Relaxed structures: R-3m Bi(0001) on Amm2 BaTiO3(010)

5 cells of Bi(0001) on 4 of BaTiO3(010), with [10-10] along [100]; the film is strained by +1.4% and +0.5% in the plane and −1.1% along its normal. The learned potential PET-MAD placed the film on the substrate, for up to three pairs of terminations. DFT then relaxed up to 6 Å on each side of the interface, with the rest of the substrate held and the rest of the film rigid, and the same atoms of each slab alone.

The strained slab of R-3m Bi(0001) alone (Bi30), relaxed in r2SCAN+rVV10:
30
Lattice="-7.9432 0 0 -3.9716 -11.3665 0 0 0 23.04" pbc="T T F"
Bi -8.199 -11.154 6.655
Bi -4.227 -8.881 6.655
Bi -8.199 -6.608 6.656
Bi -4.228 -4.335 6.655
Bi -8.199 -2.061 6.655
Bi -10.848 -11.153 8.258
Bi -6.877 -8.881 8.259
Bi -2.906 -6.607 8.258
Bi -6.877 -4.333 8.259
Bi -2.906 -2.061 8.258
Bi -5.545 -11.149 10.707
Bi -9.517 -8.875 10.707
Bi -5.545 -6.602 10.707
Bi -1.574 -4.329 10.707
Bi -5.545 -2.055 10.707
Bi -8.192 -11.15 12.292
Bi -4.221 -8.877 12.292
Bi -8.192 -6.603 12.292
Bi -4.221 -4.33 12.292
Bi -8.192 -2.057 12.292
Bi -10.819 -11.135 14.822
Bi -6.847 -8.862 14.822
Bi -2.876 -6.588 14.822
Bi -6.847 -4.315 14.822
Bi -2.876 -2.042 14.822
Bi -5.513 -11.139 16.4
Bi -9.485 -8.866 16.4
Bi -5.513 -6.593 16.4
Bi -1.542 -4.319 16.4
Bi -5.513 -2.046 16.4
